Relaxed surfaces of Sr3Fe2O6 (I4/mmm)

Miller indices refer to the conventional cell with roughly a = 3.9 Å, c = 20.0 Å. A slab's termination, or an adsorbate's site, needn't be the most stable one. Unless it was free, the lattice is the bulk crystal's, which may come from another functional.

A (100) slab (24 Fe, 72 O and 36 Sr atoms), relaxed in r2SCAN+rVV10:
132
Lattice="7.7358 0 0 0 19.939 0 0 0 25.0697" pbc="T T F"
O 1.933 8.057 7.502
O 5.801 8.057 7.502
O 1.933 11.882 7.502
O 5.801 11.882 7.502
O 1.935 1.748 7.722
O 5.802 1.748 7.722
Fe -0.001 7.68 7.717
Fe 3.867 7.68 7.717
Fe -0.001 12.259 7.717
Fe 3.867 12.259 7.717
O 1.935 18.191 7.722
O 5.802 18.191 7.722
Sr 0 0 7.755
Sr 3.868 0 7.755
Sr 0.001 3.51 7.953
Sr 3.869 3.51 7.953
Sr 0.001 16.429 7.953
Sr 3.869 16.429 7.953
O 3.867 5.865 8.055
O 7.735 5.865 8.055
O 3.867 14.074 8.055
O 7.735 14.074 8.055
Sr 1.933 9.97 9.319
Sr 5.801 9.97 9.319
O 3.867 8.305 9.53
O 7.735 8.305 9.53
O 3.867 11.634 9.53
O 7.735 11.634 9.53
Sr 1.933 6.29 9.632
Sr 5.801 6.29 9.632
Sr 1.933 13.649 9.632
Sr 5.801 13.649 9.632
O 0.001 1.576 9.689
O 3.869 1.576 9.689
Fe 1.935 1.931 9.708
Fe 5.803 1.931 9.708
O 1.934 3.821 9.742
O 5.802 3.821 9.742
O 1.934 16.118 9.742
O 5.802 16.118 9.742
Fe 1.935 18.008 9.708
Fe 5.803 18.008 9.708
O 0.001 18.363 9.689
O 3.869 18.363 9.689
O 1.933 8.299 11.447
O 5.801 8.299 11.447
O 1.933 11.64 11.447
O 5.801 11.64 11.447
Fe -0.001 7.954 11.472
Fe 3.867 7.954 11.472
Fe -0.001 11.985 11.472
Fe 3.867 11.985 11.472
O 0 6.059 11.576
O 3.868 6.059 11.576
O 0 13.88 11.576
O 3.868 13.88 11.576
Sr 0 0 11.713
Sr 3.868 0 11.713
O 1.934 1.641 11.655
O 5.802 1.641 11.655
Sr 0 3.573 11.654
Sr 3.868 3.573 11.654
Sr 0 16.366 11.654
Sr 3.868 16.366 11.654
O 1.934 18.298 11.655
O 5.802 18.298 11.655
Sr 1.933 6.397 13.415
Sr 5.801 6.397 13.415
O 3.867 8.328 13.414
O 7.735 8.328 13.414
Sr 1.933 9.97 13.357
Sr 5.801 9.97 13.357
O 3.867 11.611 13.414
O 7.735 11.611 13.414
Sr 1.933 13.542 13.415
Sr 5.801 13.542 13.415
O 1.934 3.91 13.493
O 5.802 3.91 13.493
O 1.934 16.029 13.493
O 5.802 16.029 13.493
O 0 1.671 13.622
O 3.868 1.671 13.622
Fe 1.934 2.015 13.597
Fe 5.802 2.015 13.597
Fe 1.934 17.924 13.597
Fe 5.802 17.924 13.597
O 0 18.268 13.622
O 3.868 18.268 13.622
O -0.001 6.148 15.328
O 3.867 6.148 15.328
O -0.001 13.791 15.328
O 3.867 13.791 15.328
Sr 0 3.679 15.438
Sr 3.868 3.679 15.438
Fe 3.867 8.038 15.362
Fe 7.735 8.038 15.362
O 1.933 8.393 15.381
O 5.801 8.393 15.381
O 1.933 11.546 15.381
O 5.801 11.546 15.381
Fe 3.867 11.901 15.362
Fe 7.735 11.901 15.362
Sr 0 16.26 15.438
Sr 3.868 16.26 15.438
O 1.934 1.664 15.54
O 5.802 1.664 15.54
O 1.934 18.275 15.54
O 5.802 18.275 15.54
Sr 0 0 15.751
Sr 3.868 0 15.751
O 1.934 4.105 17.014
O 5.802 4.105 17.014
O 1.934 15.834 17.014
O 5.802 15.834 17.014
Sr 1.933 6.46 17.117
Sr 5.801 6.46 17.117
Sr 1.933 13.479 17.117
Sr 5.801 13.479 17.117
O 3.867 8.221 17.348
O 7.735 8.221 17.348
Sr 1.933 9.97 17.314
Sr 5.801 9.97 17.314
O 3.867 11.718 17.348
O 7.735 11.718 17.348
Fe 1.934 2.29 17.353
Fe 5.802 2.29 17.353
Fe 1.934 17.649 17.353
Fe 5.802 17.649 17.353
O 0.001 1.913 17.568
O 3.869 1.913 17.568
O 0.001 18.026 17.568
O 3.868 18.026 17.568
